Relaxed structures from a DFT study of Mn substituting for Al at the Σ5 (310)[001] symmetric tilt grain boundary in θ-CuAl2

They can include metastable forms and reference structures, such as a clean host or a free molecule. Learned potentials proposed many of the starting structures, and made any amorphous part.

A periodic cell (Al63Cu32Mn, net moment 3.7 μB), relaxed in r2SCAN:
96
Lattice="12.0028 0 0 0 12.0028 0 0 0 9.5995" pbc="T T T"
Cu 2.979 2.931 1.192
Cu 8.937 2.958 1.189
Cu 5.929 5.95 1.187
Cu 11.914 6 1.192
Cu 2.93 8.95 1.186
Cu 8.926 8.964 1.188
Cu 5.945 11.947 1.187
Cu 11.939 11.959 1.189
Al 1.958 4.978 2.346
Al 3.907 0.907 2.389
Al 9.888 0.906 2.39
Al 0.91 2.03 2.365
Al 6.906 1.996 2.392
Al 4.997 3.906 2.393
Al 11.013 3.932 2.367
Al 7.984 5.004 2.383
Al 3.874 6.895 2.392
Al 9.889 6.926 2.39
Al 0.886 8.018 2.393
Al 6.888 7.999 2.39
Al 4.979 9.911 2.388
Al 10.977 9.928 2.393
Al 1.982 11.006 2.384
Al 7.985 11.005 2.388
Cu 2.957 2.959 3.59
Cu 8.968 2.97 3.584
Cu 5.938 5.957 3.588
Cu 11.942 5.976 3.59
Cu 2.938 8.96 3.587
Cu 8.938 8.962 3.588
Cu 5.942 11.958 3.587
Cu 11.948 11.989 3.585
Al 1.992 0.928 4.787
Al 7.993 0.922 4.785
Al 5.003 2.003 4.787
Al 11.014 2.034 4.785
Al 0.93 3.95 4.79
Al 6.91 3.915 4.786
Al 3.893 5.006 4.787
Al 9.91 5.014 4.787
Al 1.984 6.915 4.787
Al 7.983 6.915 4.79
Al 4.981 8 4.788
Al 10.987 8.021 4.787
Al 0.895 9.933 4.785
Al 6.892 9.913 4.786
Al 3.893 11.006 4.787
Al 9.9 11.016 4.786
Cu 2.955 2.961 5.987
Cu 8.967 2.97 5.988
Cu 5.939 5.956 5.986
Cu 11.944 5.976 5.987
Cu 2.936 8.96 5.986
Cu 8.937 8.964 5.986
Cu 5.944 11.956 5.985
Cu 11.95 11.988 5.988
Al 3.905 0.903 7.182
Al 9.888 0.907 7.18
Al 0.909 2.03 7.21
Al 6.907 1.996 7.178
Al 4.997 3.906 7.182
Al 11.013 3.931 7.21
Al 1.955 4.977 7.235
Al 7.983 5.004 7.192
Al 3.876 6.897 7.182
Al 9.888 6.928 7.184
Al 0.886 8.018 7.182
Al 6.889 7.997 7.186
Al 4.98 9.908 7.185
Al 10.979 9.928 7.18
Al 1.981 11.004 7.189
Al 7.984 11.006 7.185
Cu 2.981 2.929 8.384
Cu 8.938 2.958 8.382
Cu 5.927 5.95 8.389
Cu 11.911 6.001 8.383
Cu 2.931 8.949 8.387
Cu 8.928 8.964 8.386
Cu 5.942 11.949 8.386
Cu 11.939 11.958 8.382
Al 1.98 0.927 9.588
Al 7.984 0.913 9.586
Al 5.01 1.989 9.59
Al 10.958 1.976 9.586
Mn 0.84 3.862 9.592
Al 6.899 3.912 9.586
Al 3.869 4.978 9.588
Al 9.909 5.002 9.585
Al 1.956 6.891 9.587
Al 7.976 6.911 9.585
Al 4.975 7.994 9.586
Al 10.973 8.03 9.587
Al 0.892 9.921 9.586
Al 6.886 9.908 9.586
Al 3.89 11 9.585
Al 9.895 11.005 9.587

A periodic cell (Al111Cu56Mn, net moment 3.7 μB), relaxed in r2SCAN with the first 28 atoms held:
168
Lattice="9.5995 0 0 -2.3999 9.4891 0 0 0 26.7024" pbc="T T T"
Cu 1.197 1.057 0
Cu 3.603 1.057 0
Cu 5.996 1.057 0
Cu 8.403 1.057 0
Al 0 3.394 0
Al 4.8 3.394 0
Al 2.4 5.23 0
Al 7.2 5.23 0
Al 0 6.384 0
Al 4.8 6.384 0
Al 2.4 8.301 0
Al 7.2 8.301 0
Al 0 8.804 1.514
Al 4.8 8.804 1.514
Al 2.4 2.554 1.641
Al 7.2 2.554 1.641
Cu -1.173 4.744 1.987
Cu 1.174 4.744 1.987
Cu 3.627 4.744 1.987
Cu 5.973 4.744 1.987
Cu -1.173 4.744 24.716
Cu 1.174 4.744 24.716
Cu 3.627 4.744 24.716
Cu 5.973 4.744 24.716
Al 2.4 2.554 25.062
Al 7.2 2.554 25.062
Al 0 8.804 25.188
Al 4.8 8.804 25.188
Al 0.001 0.73 2.246
Al 4.8 0.73 2.248
Al 2.399 6.949 2.276
Al 7.2 6.948 2.276
Al -0.004 3.116 3.522
Al 4.795 3.116 3.521
Al -0.002 6.302 3.622
Al 4.797 6.301 3.622
Cu -1.199 8.562 3.792
Cu 1.192 8.563 3.794
Cu 3.601 8.561 3.793
Cu 5.992 8.562 3.792
Al 2.397 1.308 4.081
Al 7.197 1.307 4.081
Al 2.396 4.498 4.219
Al 7.197 4.496 4.218
Al 2.386 6.934 5.388
Al 7.187 6.932 5.383
Al -0.005 0.593 5.469
Al 4.793 0.594 5.47
Cu 1.193 2.832 5.737
Cu 3.59 2.829 5.738
Cu 5.992 2.83 5.736
Cu 8.389 2.829 5.739
Al -0.014 5.077 6.009
Al 4.785 5.077 6.01
Al -0.014 8.279 6.057
Al 4.788 8.283 6.056
Al 2.381 1.192 7.298
Al 7.184 1.193 7.299
Al 2.385 4.407 7.353
Al 7.181 4.406 7.352
Cu -1.221 6.649 7.624
Cu 1.178 6.651 7.634
Cu 3.577 6.656 7.63
Cu 5.977 6.653 7.623
Al 2.375 8.888 7.896
Al 7.18 8.886 7.892
Al -0.017 2.537 7.975
Al 4.783 2.546 7.977
Al -0.025 4.976 9.146
Al 4.771 4.985 9.143
Al -0.025 8.167 9.29
Al 4.77 8.176 9.28
Cu 1.182 0.905 9.569
Cu 3.569 0.916 9.56
Cu 5.979 0.92 9.562
Cu 8.367 0.911 9.569
Al 2.381 3.168 9.73
Al 7.167 3.175 9.73
Al 7.179 6.352 9.842
Al 2.368 6.378 9.862
Al -0.028 2.5 11.074
Al 4.769 2.523 11.101
Al 7.173 8.738 11.108
Al 2.371 8.778 11.142
Cu 1.197 4.697 11.377
Cu 3.542 4.729 11.356
Cu 5.997 4.734 11.362
Cu 8.344 4.698 11.382
Al -0.029 6.884 11.72
Al 4.775 6.907 11.709
Al 2.395 0.64 11.857
Al 7.153 0.636 11.855
Al -0.023 1.136 13.354
Mn 4.774 1.198 13.354
Al 2.429 3.043 13.357
Al 7.11 3.043 13.353
Al -0.03 4.113 13.353
Al 4.767 4.223 13.354
Al 2.37 6.037 13.351
Al 7.166 6.048 13.352
Cu -1.233 8.386 13.353
Cu 1.173 8.356 13.352
Cu 3.567 8.354 13.353
Cu 5.977 8.389 13.353
Al 2.393 0.635 14.85
Al 7.151 0.633 14.853
Al -0.033 6.884 14.984
Al 4.771 6.907 14.997
Cu 1.194 4.698 15.329
Cu 3.538 4.732 15.349
Cu 5.994 4.734 15.345
Cu 8.34 4.7 15.322
Al -0.03 2.501 15.632
Al 4.764 2.526 15.607
Al 7.17 8.739 15.6
Al 2.366 8.78 15.565
Al 2.364 6.377 16.846
Al 7.176 6.351 16.865
Al 2.374 3.167 16.977
Al 7.16 3.176 16.978
Cu 1.178 0.906 17.135
Cu 3.564 0.916 17.145
Cu 5.974 0.921 17.142
Cu 8.362 0.912 17.137
Al -0.025 8.168 17.415
Al 4.77 8.179 17.427
Al -0.029 4.978 17.561
Al 4.767 4.986 17.564
Al -0.02 2.538 18.728
Al 4.781 2.547 18.726
Al 2.369 8.887 18.809
Al 7.173 8.886 18.813
Cu -1.224 6.652 19.081
Cu 1.175 6.65 19.071
Cu 3.575 6.658 19.076
Cu 5.974 6.652 19.083
Al 2.376 1.192 19.406
Al 7.18 1.191 19.406
Al 2.384 4.408 19.351
Al 7.182 4.408 19.354
Al -0.013 8.28 20.646
Al 4.787 8.283 20.648
Al -0.018 5.076 20.694
Al 4.779 5.077 20.696
Cu 1.19 2.832 20.966
Cu 3.588 2.827 20.963
Cu 5.99 2.831 20.967
Cu 8.387 2.827 20.965
Al -0.005 0.593 21.234
Al 4.794 0.594 21.234
Al 2.384 6.933 21.317
Al 7.185 6.931 21.322
Al 2.395 4.497 22.484
Al 7.197 4.495 22.485
Al 2.393 1.306 22.621
Al 7.193 1.306 22.622
Cu -1.198 8.561 22.91
Cu 1.193 8.563 22.912
Cu 3.602 8.56 22.91
Cu 5.993 8.562 22.913
Al 0.001 6.301 23.079
Al 4.8 6.301 23.079
Al -0.005 3.117 23.181
Al 4.794 3.119 23.181
Al 2.398 6.948 24.428
Al 7.199 6.947 24.427
Al 0.001 0.728 24.456
Al 4.801 0.727 24.454

A periodic cell (Al111Cu56Mn, net moment 4 μB), relaxed in r2SCAN with the first 28 atoms held:
168
Lattice="9.5995 0 0 -2.3999 9.4891 0 0 0 26.7024" pbc="T T T"
Cu 1.197 1.057 0
Cu 3.603 1.057 0
Cu 5.996 1.057 0
Cu 8.403 1.057 0
Al 0 3.394 0
Al 4.8 3.394 0
Al 2.4 5.23 0
Al 7.2 5.23 0
Al 0 6.384 0
Al 4.8 6.384 0
Al 2.4 8.301 0
Al 7.2 8.301 0
Al 0 8.804 1.514
Al 4.8 8.804 1.514
Al 2.4 2.554 1.641
Al 7.2 2.554 1.641
Cu -1.173 4.744 1.987
Cu 1.174 4.744 1.987
Cu 3.627 4.744 1.987
Cu 5.973 4.744 1.987
Cu -1.173 4.744 24.716
Cu 1.174 4.744 24.716
Cu 3.627 4.744 24.716
Cu 5.973 4.744 24.716
Al 2.4 2.554 25.062
Al 7.2 2.554 25.062
Al 0 8.804 25.188
Al 4.8 8.804 25.188
Al 0.001 0.73 2.245
Al 4.8 0.73 2.246
Al 2.4 6.948 2.276
Al 7.198 6.949 2.275
Al -0.007 3.118 3.52
Al 4.796 3.116 3.518
Al -0.003 6.304 3.619
Al 4.797 6.304 3.62
Cu -1.2 8.563 3.79
Cu 1.192 8.564 3.79
Cu 3.6 8.563 3.792
Cu 5.991 8.564 3.792
Al 2.396 1.311 4.079
Al 7.196 1.31 4.08
Al 2.396 4.505 4.214
Al 7.196 4.502 4.217
Al 2.386 6.938 5.389
Al 7.185 6.935 5.386
Al -0.007 0.602 5.459
Al 4.791 0.6 5.459
Cu 1.19 2.845 5.728
Cu 3.588 2.84 5.728
Cu 5.99 2.837 5.736
Cu 8.388 2.837 5.739
Al -0.017 5.088 6.009
Al 4.783 5.086 6.009
Al -0.015 8.285 6.054
Al 4.785 8.281 6.055
Al 2.379 1.205 7.277
Al 7.181 1.199 7.29
Al 2.381 4.411 7.358
Al 7.181 4.412 7.36
Cu -1.223 6.664 7.631
Cu 1.173 6.66 7.635
Cu 3.575 6.656 7.629
Cu 5.978 6.657 7.628
Al 2.378 8.893 7.882
Al 7.172 8.896 7.881
Al -0.017 2.56 7.966
Al 4.781 2.555 7.964
Al -0.026 4.999 9.148
Al 4.766 4.995 9.145
Al -0.029 8.207 9.29
Al 4.772 8.177 9.286
Cu 1.175 0.939 9.518
Cu 3.572 0.939 9.515
Cu 5.98 0.918 9.547
Cu 8.364 0.921 9.549
Al 2.372 3.173 9.744
Al 7.172 3.169 9.739
Al 2.373 6.403 9.861
Al 7.169 6.398 9.861
Al -0.014 2.511 11.079
Al 4.755 2.507 11.09
Al 2.297 8.82 11.13
Al 7.24 8.819 11.13
Cu 3.54 4.74 11.369
Cu 5.995 4.72 11.36
Cu 8.345 4.731 11.364
Cu 1.192 4.752 11.376
Al 4.781 6.933 11.714
Al -0.036 6.951 11.728
Al 7.169 0.65 11.827
Mn 2.374 0.87 11.901
Al -0.017 1.167 13.354
Al 4.756 1.16 13.357
Al 7.146 3.072 13.352
Al -0.05 4.241 13.359
Al 4.779 4.309 13.36
Al 2.362 6.097 13.355
Al 7.17 6.082 13.359
Cu -1.235 8.408 13.382
Cu 1.171 8.404 13.38
Cu 3.566 8.416 13.354
Cu 5.973 8.422 13.355
Al 2.382 3.155 13.479
Al 2.371 0.655 14.846
Al 7.168 0.673 14.87
Al -0.03 6.918 15.01
Al 4.767 6.929 14.996
Cu 1.19 4.726 15.341
Cu 3.54 4.732 15.349
Cu 5.996 4.745 15.358
Cu 8.337 4.738 15.351
Al -0.051 2.525 15.627
Al 4.788 2.531 15.616
Al 2.372 8.752 15.606
Al 7.16 8.756 15.604
Al 2.369 6.359 16.875
Al 7.173 6.368 16.882
Al 2.368 3.167 16.967
Al 7.167 3.171 16.973
Cu 1.177 0.914 17.128
Cu 3.566 0.918 17.13
Cu 5.974 0.914 17.152
Cu 8.363 0.913 17.155
Al -0.025 8.171 17.439
Al 4.772 8.171 17.435
Al -0.03 4.984 17.572
Al 4.766 4.983 17.576
Al -0.018 2.542 18.73
Al 4.779 2.543 18.73
Al 2.369 8.884 18.819
Al 7.174 8.883 18.817
Cu -1.223 6.648 19.095
Cu 1.175 6.643 19.091
Cu 5.975 6.647 19.093
Cu 3.576 6.651 19.091
Al 2.385 4.4 19.349
Al 2.38 1.194 19.398
Al 7.177 1.192 19.409
Al 7.183 4.403 19.356
Al -0.013 8.284 20.647
Al -0.018 5.07 20.706
Al 4.779 5.07 20.703
Al 4.788 8.284 20.651
Cu 1.191 2.826 20.965
Cu 3.588 2.821 20.964
Cu 5.991 2.828 20.97
Cu 8.388 2.823 20.968
Al -0.005 0.591 21.238
Al 4.795 0.592 21.238
Al 2.385 6.93 21.326
Al 7.185 6.931 21.328
Al 2.398 4.491 22.486
Al 7.197 4.491 22.488
Al 2.393 1.305 22.625
Al 7.192 1.305 22.626
Cu -1.197 8.56 22.91
Cu 1.193 8.561 22.914
Cu 3.602 8.559 22.912
Cu 5.992 8.561 22.915
Al 0.001 6.301 23.084
Al 4.8 6.301 23.083
Al -0.005 3.116 23.183
Al 4.796 3.116 23.183
Al 2.399 6.947 24.429
Al 7.199 6.947 24.43
Al 0.001 0.726 24.456
Al 4.801 0.727 24.455

A periodic cell (Al111Cu56Mn, net moment 4.1 μB), relaxed in r2SCAN with the first 28 atoms held:
168
Lattice="9.5995 0 0 -2.3999 9.4891 0 0 0 26.7024" pbc="T T T"
Cu 1.197 1.057 0
Cu 3.603 1.057 0
Cu 5.996 1.057 0
Cu 8.403 1.057 0
Al 0 3.394 0
Al 4.8 3.394 0
Al 2.4 5.23 0
Al 7.2 5.23 0
Al 0 6.384 0
Al 4.8 6.384 0
Al 2.4 8.301 0
Al 7.2 8.301 0
Al 0 8.804 1.514
Al 4.8 8.804 1.514
Al 2.4 2.554 1.641
Al 7.2 2.554 1.641
Cu -1.173 4.744 1.987
Cu 1.174 4.744 1.987
Cu 3.627 4.744 1.987
Cu 5.973 4.744 1.987
Cu -1.173 4.744 24.716
Cu 1.174 4.744 24.716
Cu 3.627 4.744 24.716
Cu 5.973 4.744 24.716
Al 2.4 2.554 25.062
Al 7.2 2.554 25.062
Al 0 8.804 25.188
Al 4.8 8.804 25.188
Al 0.001 0.729 2.246
Al 4.8 0.729 2.245
Al 2.4 6.948 2.275
Al 7.198 6.948 2.274
Al -0.005 3.115 3.519
Al 4.796 3.114 3.518
Al -0.003 6.302 3.617
Al 4.797 6.301 3.619
Cu -1.199 8.562 3.791
Cu 1.192 8.562 3.792
Cu 3.601 8.562 3.793
Cu 5.992 8.563 3.792
Al 2.398 1.308 4.076
Al 7.197 1.31 4.079
Al 2.397 4.496 4.216
Al 7.197 4.497 4.216
Al 2.387 6.936 5.384
Al 7.186 6.934 5.383
Al -0.006 0.596 5.463
Al 4.793 0.593 5.466
Cu 1.192 2.831 5.732
Cu 3.59 2.827 5.734
Cu 5.992 2.831 5.735
Cu 8.39 2.83 5.736
Al -0.015 5.08 6.002
Al 4.785 5.079 6.006
Al -0.011 8.284 6.054
Al 4.786 8.289 6.057
Al 2.382 1.196 7.299
Al 7.18 1.198 7.302
Al 2.382 4.412 7.343
Al 7.182 4.416 7.344
Cu -1.22 6.661 7.617
Cu 1.177 6.655 7.624
Cu 3.577 6.659 7.625
Cu 5.974 6.66 7.62
Al 2.376 8.889 7.892
Al 7.173 8.89 7.893
Al -0.018 2.543 7.971
Al 4.783 2.542 7.97
Al -0.035 4.987 9.124
Al 4.778 4.987 9.125
Al -0.029 8.158 9.305
Al 4.771 8.166 9.308
Cu 1.178 0.913 9.559
Cu 3.57 0.91 9.562
Cu 5.975 0.921 9.565
Cu 8.366 0.925 9.563
Al 2.371 3.165 9.713
Al 7.17 3.182 9.726
Al 2.373 6.371 9.849
Al 7.172 6.384 9.834
Al -0.034 2.539 11.085
Al 4.773 2.546 11.074
Al 2.369 8.761 11.132
Al 7.168 8.764 11.113
Cu 1.191 4.714 11.32
Cu 3.546 4.716 11.321
Cu 8.337 4.747 11.351
Cu 5.997 4.755 11.354
Al 2.367 0.738 11.841
Al 7.173 0.734 11.842
Al 0.025 6.93 11.761
Al 4.712 6.932 11.759
Al -0.029 1.206 13.354
Al 4.764 1.237 13.354
Al 2.357 3.177 13.357
Al 7.176 3.177 13.357
Al -0.012 4.416 13.354
Al 4.745 4.385 13.354
Mn 2.368 6.094 13.353
Al 7.162 6.13 13.351
Cu -1.238 8.458 13.353
Cu 1.163 8.512 13.352
Cu 3.57 8.509 13.352
Cu 5.97 8.458 13.352
Al 2.365 0.734 14.865
Al 7.171 0.732 14.864
Al 0.024 6.929 14.944
Al 4.711 6.932 14.946
Cu 1.189 4.715 15.387
Cu 3.544 4.718 15.386
Cu 8.334 4.75 15.354
Cu 5.996 4.757 15.353
Al -0.037 2.542 15.622
Al 4.772 2.548 15.631
Al 2.365 8.763 15.574
Al 7.165 8.767 15.593
Al 2.37 6.367 16.858
Al 7.17 6.382 16.873
Al 2.367 3.165 16.994
Al 7.166 3.183 16.981
Cu 1.175 0.914 17.143
Cu 3.566 0.911 17.143
Cu 5.973 0.921 17.138
Cu 8.363 0.926 17.143
Al -0.028 8.161 17.399
Al 4.772 8.167 17.397
Al -0.04 4.986 17.582
Al 4.775 4.987 17.582
Al -0.019 2.544 18.733
Al 4.781 2.543 18.733
Al 2.372 8.889 18.812
Al 7.17 8.891 18.813
Cu -1.222 6.663 19.089
Cu 1.175 6.654 19.081
Cu 3.575 6.661 19.081
Cu 5.972 6.66 19.086
Al 2.379 1.197 19.404
Al 7.179 1.197 19.404
Al 2.385 4.412 19.362
Al 7.183 4.417 19.36
Al 4.786 8.289 20.648
Al -0.019 5.079 20.702
Al 4.78 5.078 20.698
Al -0.012 8.286 20.65
Cu 1.191 2.832 20.971
Cu 3.589 2.825 20.969
Cu 5.991 2.832 20.968
Cu 8.388 2.829 20.967
Al -0.005 0.596 21.241
Al 4.795 0.594 21.236
Al 2.385 6.934 21.32
Al 7.183 6.934 21.322
Al 2.397 4.496 22.486
Al 7.196 4.497 22.486
Al 2.393 1.306 22.626
Al 7.192 1.307 22.623
Cu -1.198 8.561 22.912
Cu 1.193 8.562 22.913
Cu 3.602 8.561 22.91
Cu 5.992 8.563 22.913
Al 0.001 6.303 23.084
Al 4.8 6.301 23.081
Al -0.004 3.117 23.183
Al 4.796 3.116 23.183
Al 2.399 6.947 24.428
Al 7.198 6.947 24.428
Al 0.002 0.727 24.456
Al 4.801 0.727 24.457

A periodic cell (Al111Cu56Mn, net moment 3.9 μB), relaxed in r2SCAN with the first 28 atoms held:
168
Lattice="9.5995 0 0 -2.3999 9.4891 0 0 0 26.7024" pbc="T T T"
Cu 1.197 1.057 0
Cu 3.603 1.057 0
Cu 5.996 1.057 0
Cu 8.403 1.057 0
Al 0 3.394 0
Al 4.8 3.394 0
Al 2.4 5.23 0
Al 7.2 5.23 0
Al 0 6.384 0
Al 4.8 6.384 0
Al 2.4 8.301 0
Al 7.2 8.301 0
Al 0 8.804 1.514
Al 4.8 8.804 1.514
Al 2.4 2.554 1.641
Al 7.2 2.554 1.641
Cu -1.173 4.744 1.987
Cu 1.174 4.744 1.987
Cu 3.627 4.744 1.987
Cu 5.973 4.744 1.987
Cu -1.173 4.744 24.716
Cu 1.174 4.744 24.716
Cu 3.627 4.744 24.716
Cu 5.973 4.744 24.716
Al 2.4 2.554 25.062
Al 7.2 2.554 25.062
Al 0 8.804 25.188
Al 4.8 8.804 25.188
Al 0.001 0.732 2.246
Al 4.801 0.73 2.245
Al 2.398 6.952 2.278
Al 7.199 6.951 2.276
Al -0.007 3.118 3.518
Al 4.797 3.12 3.515
Al -0.004 6.306 3.619
Al 4.797 6.309 3.618
Cu -1.2 8.567 3.791
Cu 1.192 8.57 3.796
Cu 3.6 8.57 3.796
Cu 5.992 8.569 3.791
Al 2.396 1.313 4.08
Al 7.195 1.317 4.081
Al 2.395 4.506 4.212
Al 7.197 4.515 4.218
Al 2.386 6.942 5.382
Al 7.184 6.95 5.393
Al -0.007 0.605 5.464
Al 4.792 0.604 5.479
Cu 1.191 2.844 5.732
Cu 3.588 2.845 5.722
Cu 8.388 2.845 5.736
Cu 5.991 2.852 5.726
Al -0.02 5.094 6.009
Al 4.787 5.095 6.008
Al -0.012 8.297 6.054
Al 4.783 8.298 6.054
Al 2.379 1.218 7.288
Al 7.182 1.218 7.288
Al 2.381 4.429 7.34
Al 7.181 4.438 7.344
Cu -1.221 6.689 7.639
Cu 1.174 6.668 7.616
Cu 3.577 6.669 7.614
Cu 5.971 6.687 7.641
Al 2.375 8.905 7.919
Al 7.172 8.916 7.902
Al -0.019 2.568 7.967
Al 4.779 2.584 7.952
Al -0.024 5.006 9.133
Al 4.763 5.007 9.138
Al 0.001 8.206 9.306
Al 4.739 8.206 9.31
Cu 3.556 0.971 9.517
Cu 5.989 0.973 9.516
Cu 1.171 0.943 9.561
Cu 8.372 0.948 9.561
Al 2.365 3.199 9.722
Al 7.178 3.21 9.725
Al 2.378 6.402 9.845
Al 7.166 6.397 9.853
Al 4.773 2.516 11.047
Al -0.036 2.545 11.103
Mn 2.372 8.779 11.099
Al 7.169 8.78 11.124
Cu 1.198 4.742 11.35
Cu 3.546 4.723 11.368
Cu 5.987 4.75 11.371
Cu 8.341 4.765 11.354
Al 4.729 6.939 11.724
Al 0.012 6.954 11.729
Al 2.391 0.623 11.824
Al 7.153 0.617 11.822
Al 4.776 1.12 13.321
Al 2.313 3.077 13.333
Al 7.223 3.071 13.348
Al 4.767 4.112 13.338
Al -0.031 4.343 13.347
Al 2.377 6.085 13.345
Al -0.036 1.149 13.35
Al 7.154 6.074 13.354
Cu -1.238 8.405 13.374
Cu 1.168 8.402 13.41
Cu 3.569 8.387 13.408
Cu 5.975 8.393 13.371
Al 7.175 0.647 14.881
Al 2.364 0.664 14.875
Al -0.039 6.905 15.009
Al 4.773 6.89 15.008
Cu 1.197 4.713 15.347
Cu 3.543 4.698 15.315
Cu 5.988 4.697 15.317
Cu 8.337 4.708 15.345
Al -0.031 2.51 15.61
Al 4.77 2.485 15.618
Al 2.368 8.734 15.629
Al 7.167 8.733 15.614
Al 2.376 6.33 16.874
Al 7.165 6.33 16.868
Al 2.369 3.157 16.971
Al 7.166 3.158 16.972
Cu 1.174 0.902 17.146
Cu 3.565 0.903 17.154
Cu 5.977 0.902 17.154
Cu 8.367 0.902 17.151
Al -0.026 8.16 17.442
Al 4.773 8.157 17.433
Al -0.032 4.965 17.572
Al 4.769 4.963 17.558
Al -0.018 2.531 18.733
Al 4.783 2.534 18.735
Al 2.374 8.867 18.822
Al 7.169 8.869 18.822
Cu -1.223 6.637 19.088
Cu 1.175 6.632 19.091
Cu 3.578 6.632 19.088
Cu 5.974 6.629 19.084
Al 2.379 1.182 19.409
Al 7.181 1.181 19.412
Al 2.384 4.389 19.352
Al 7.186 4.389 19.352
Al 4.787 8.27 20.648
Al -0.018 5.059 20.702
Al 4.781 5.059 20.703
Al -0.012 8.271 20.651
Cu 1.192 2.818 20.97
Cu 3.59 2.814 20.968
Cu 5.992 2.819 20.971
Cu 8.389 2.814 20.97
Al -0.005 0.582 21.238
Al 4.797 0.582 21.238
Al 2.386 6.921 21.326
Al 7.185 6.923 21.323
Al 2.398 4.485 22.487
Al 7.197 4.487 22.487
Al 2.394 1.298 22.626
Al 7.194 1.298 22.628
Cu -1.197 8.554 22.912
Cu 1.193 8.556 22.915
Cu 3.603 8.553 22.912
Cu 5.993 8.555 22.914
Al 0.001 6.296 23.081
Al 4.8 6.295 23.08
Al -0.004 3.113 23.185
Al 4.796 3.113 23.185
Al 2.399 6.944 24.431
Al 7.199 6.945 24.431
Al 0.002 0.722 24.456
Al 4.802 0.722 24.456

A periodic cell (Al111Cu56Mn, net moment 3.7 μB), relaxed in r2SCAN with the first 28 atoms held:
168
Lattice="9.5995 0 0 -2.3999 9.4891 0 0 0 26.7024" pbc="T T T"
Cu 1.197 1.057 0
Cu 3.603 1.057 0
Cu 5.996 1.057 0
Cu 8.403 1.057 0
Al 0 3.394 0
Al 4.8 3.394 0
Al 2.4 5.23 0
Al 7.2 5.23 0
Al 0 6.384 0
Al 4.8 6.384 0
Al 2.4 8.301 0
Al 7.2 8.301 0
Al 0 8.804 1.514
Al 4.8 8.804 1.514
Al 2.4 2.554 1.641
Al 7.2 2.554 1.641
Cu -1.173 4.744 1.987
Cu 1.174 4.744 1.987
Cu 3.627 4.744 1.987
Cu 5.973 4.744 1.987
Cu -1.173 4.744 24.716
Cu 1.174 4.744 24.716
Cu 3.627 4.744 24.716
Cu 5.973 4.744 24.716
Al 2.4 2.554 25.062
Al 7.2 2.554 25.062
Al 0 8.804 25.188
Al 4.8 8.804 25.188
Al 0 0.728 2.245
Al 4.8 0.73 2.248
Al 2.399 6.946 2.272
Al 7.196 6.947 2.274
Al -0.005 3.113 3.519
Al 4.795 3.117 3.531
Al -0.003 6.299 3.617
Al 4.796 6.295 3.625
Cu -1.2 8.557 3.788
Cu 1.191 8.559 3.786
Cu 3.6 8.554 3.79
Cu 5.99 8.557 3.793
Al 2.398 1.305 4.08
Al 7.193 1.305 4.08
Al 2.398 4.489 4.218
Al 7.195 4.491 4.222
Al 2.387 6.923 5.382
Al 7.184 6.927 5.383
Al -0.008 0.592 5.457
Al 4.792 0.587 5.46
Cu 1.192 2.827 5.731
Cu 8.387 2.823 5.735
Cu 3.59 2.822 5.755
Cu 5.988 2.824 5.754
Al -0.018 5.067 6.005
Al 4.784 5.064 6.013
Al -0.014 8.271 6.047
Al 4.785 8.262 6.055
Al 2.377 1.185 7.285
Al 7.186 1.18 7.287
Al 2.372 4.386 7.372
Al 7.189 4.389 7.376
Cu -1.222 6.648 7.613
Cu 1.176 6.637 7.612
Cu 3.58 6.622 7.628
Cu 5.973 6.632 7.631
Al 2.381 8.864 7.868
Al 7.174 8.876 7.876
Al 4.783 2.532 8.011
Al -0.018 2.553 7.969
Al -0.028 4.985 9.14
Al 4.772 4.968 9.182
Al -0.029 8.17 9.261
Al 4.773 8.168 9.27
Cu 1.177 0.923 9.535
Cu 3.565 0.889 9.522
Cu 5.984 0.887 9.525
Cu 8.373 0.923 9.539
Al 2.415 3.174 9.775
Al 7.132 3.175 9.773
Al 2.362 6.406 9.84
Al 7.185 6.396 9.837
Al -0.028 2.562 11.034
Mn 4.772 2.537 11.103
Al 2.371 8.812 11.121
Al 7.173 8.789 11.101
Cu 1.19 4.772 11.367
Cu 3.533 4.813 11.381
Cu 6.006 4.812 11.381
Cu 8.349 4.766 11.368
Al -0.026 6.958 11.722
Al 4.767 6.978 11.74
Al 2.395 0.711 11.798
Al 7.15 0.714 11.803
Al 2.408 3.117 13.213
Al 7.129 3.124 13.219
Al -0.021 1.23 13.332
Al 4.766 1.221 13.338
Al 4.767 4.278 13.341
Cu -1.232 8.471 13.34
Cu 5.971 8.49 13.349
Al -0.03 4.201 13.351
Al 2.367 6.123 13.36
Al 7.168 6.128 13.356
Cu 1.173 8.45 13.357
Cu 3.568 8.465 13.369
Al 2.376 0.728 14.857
Al 7.164 0.746 14.858
Al -0.036 6.953 14.975
Al 4.775 6.957 14.982
Cu 1.191 4.765 15.333
Cu 3.539 4.758 15.331
Cu 5.995 4.763 15.328
Cu 8.344 4.768 15.329
Al -0.031 2.558 15.634
Al 4.771 2.56 15.627
Al 2.368 8.789 15.598
Al 7.167 8.797 15.586
Al 2.375 6.389 16.863
Al 7.168 6.398 16.857
Al 2.367 3.206 16.968
Al 7.169 3.21 16.966
Cu 1.177 0.944 17.135
Cu 3.567 0.944 17.144
Cu 5.975 0.945 17.144
Cu 8.364 0.947 17.138
Al -0.025 8.197 17.421
Al 4.772 8.2 17.424
Al -0.033 5.013 17.564
Al 4.773 5.01 17.559
Al -0.018 2.571 18.728
Al 4.782 2.573 18.727
Al 2.371 8.909 18.814
Al 7.172 8.912 18.812
Cu -1.223 6.678 19.08
Cu 1.175 6.671 19.08
Cu 3.578 6.673 19.082
Cu 5.975 6.671 19.079
Al 2.38 1.214 19.401
Al 7.181 1.215 19.401
Al 2.385 4.425 19.351
Al 7.186 4.427 19.351
Al -0.013 8.302 20.648
Al 4.788 8.302 20.646
Al -0.018 5.092 20.694
Al 4.783 5.091 20.696
Cu 1.193 2.845 20.966
Cu 3.59 2.841 20.963
Cu 5.992 2.846 20.965
Cu 8.389 2.842 20.963
Al -0.005 0.606 21.235
Al 4.796 0.606 21.237
Al 2.385 6.944 21.319
Al 7.186 6.944 21.318
Al 2.397 4.507 22.484
Al 7.198 4.507 22.484
Al 2.394 1.315 22.619
Al 7.195 1.316 22.62
Cu -1.198 8.568 22.91
Cu 1.193 8.57 22.913
Cu 3.603 8.569 22.909
Cu 5.993 8.571 22.912
Al 0.001 6.307 23.081
Al 4.8 6.308 23.083
Al -0.005 3.122 23.179
Al 4.796 3.123 23.179
Al 2.4 6.951 24.428
Al 7.199 6.951 24.427
Al 0.002 0.732 24.456
Al 4.801 0.732 24.456
